Relaxed surfaces of Sr3InAs3 (Pnma)

Miller indices refer to the conventional cell with roughly a = 13.1 Å, b = 4.4 Å, c = 14.2 Å. A slab's termination, or an adsorbate's site, needn't be the most stable one. Unless it was free, the lattice is the bulk crystal's, which may come from another functional.

A (100) slab (12 As, 4 In and 12 Sr atoms), relaxed in r2SCAN+rVV10:
28
Lattice="4.4404 0 0 0 14.1282 0 0 0 28.3608" pbc="T T F"
As 3.33 8.89 7.762
Sr 1.11 11.092 7.852
Sr 1.11 7.135 8.994
As 3.33 12.583 9.589
Sr 3.33 1.552 10.165
As 3.33 4.88 10.171
In 3.33 9.928 10.188
In 1.11 4.254 11.612
As 1.11 9.108 11.566
Sr 1.11 12.583 11.805
As 1.11 1.589 12.205
Sr 3.33 7.019 12.748
Sr 3.33 2.988 13.866
As 1.11 5.297 14.111
As 3.33 12.361 14.25
Sr 1.11 10.052 14.495
Sr 1.11 14.083 15.613
As 3.33 8.653 16.156
Sr 3.33 5.518 16.556
In 3.33 11.318 16.748
As 3.33 2.043 16.795
In 1.11 2.864 18.172
Sr 1.11 8.616 18.195
As 1.11 11.944 18.19
As 1.11 5.519 18.772
Sr 3.33 0.071 19.367
Sr 3.33 4.028 20.508
As 1.11 1.826 20.599

A (001) slab (12 As, 4 In and 12 Sr atoms), relaxed in r2SCAN+rVV10:
28
Lattice="4.4404 0 0 0 13.0466 0 0 0 29.4848" pbc="T T F"
Sr 3.33 1.746 7.986
As 1.11 3.179 9.343
As 1.11 7.661 9.258
Sr 3.33 5.644 9.424
As 3.33 12.492 9.795
Sr 3.33 9.505 10.399
In 1.11 0.657 10.615
Sr 3.33 2.904 11.857
In 1.11 7.251 11.874
As 3.33 5.866 12.736
As 1.11 9.749 12.876
As 1.11 1.335 13.196
Sr 3.33 12.092 13.207
Sr 3.33 8.418 14.642
Sr 1.11 4.629 14.842
Sr 1.11 0.955 16.277
As 3.33 11.712 16.289
As 3.33 3.297 16.609
As 1.11 7.181 16.749
In 3.33 5.795 17.611
Sr 1.11 10.142 17.628
In 3.33 12.39 18.87
Sr 1.11 3.541 19.086
As 1.11 0.555 19.69
Sr 1.11 7.403 20.061
As 3.33 9.868 20.142
As 3.33 5.386 20.227
Sr 1.11 11.3 21.498
